Relaxed structures: BaSr2Sb2

In BaSr2Sb2, every Sb atom was replaced by As or Bi. Each began in the structure of BaSr2Sb2, and the atoms and the lattice relaxed within its symmetry.

BaSr2Sb2 (P-3m1), relaxed in PBEsol+D3 (SIESTA):
{"group": "P-3m1", "cell": {"a": 5.593, "c": 7.052}, "sites": [["Ba", "1a", 0, 0, 0], ["Sb", "2d", "1/3", "2/3", 0.781], ["Sr", "2d", "1/3", "2/3", 0.315]]}

BaSr2As2 (P-3m1), relaxed in PBEsol+D3 (SIESTA):
{"group": "P-3m1", "cell": {"a": 5.115, "c": 7.461}, "sites": [["As", "2d", "1/3", "2/3", 0.7676], ["Ba", "1a", 0, 0, 0], ["Sr", "2d", "1/3", "2/3", 0.3415]]}

BaSr2Bi2 (P-3m1), relaxed in PBEsol+D3 (SIESTA) (doubtful: it relaxed to a cell whose proportions differ from the given one's by over 8%):
{"group": "P-3m1", "cell": {"a": 5.532, "c": 7.732}, "sites": [["Ba", "1a", 0, 0, 0], ["Bi", "2d", "1/3", "2/3", 0.7769], ["Sr", "2d", "1/3", "2/3", 0.3369]]}

BaSr2Bi2 (P-3m1), held on the lattice of BaSr2Sb2, relaxed in PBEsol (our DFT code):
{"group": "P-3m1", "cell": {"a": 5.633, "c": 7.088}, "sites": [["Ba", "1a", 0, 0, 0], ["Bi", "2d", "1/3", "2/3", 0.786], ["Sr", "2d", "1/3", "2/3", 0.3168]]}

BaSr2Bi2 (P-3m1), held on the lattice of BaSr2Sb2, relaxed in PBEsol+D3 (SIESTA):
{"group": "P-3m1", "cell": {"a": 5.594, "c": 7.05}, "sites": [["Ba", "1a", 0, 0, 0], ["Bi", "2d", "1/3", "2/3", 0.7817], ["Sr", "2d", "1/3", "2/3", 0.3156]]}
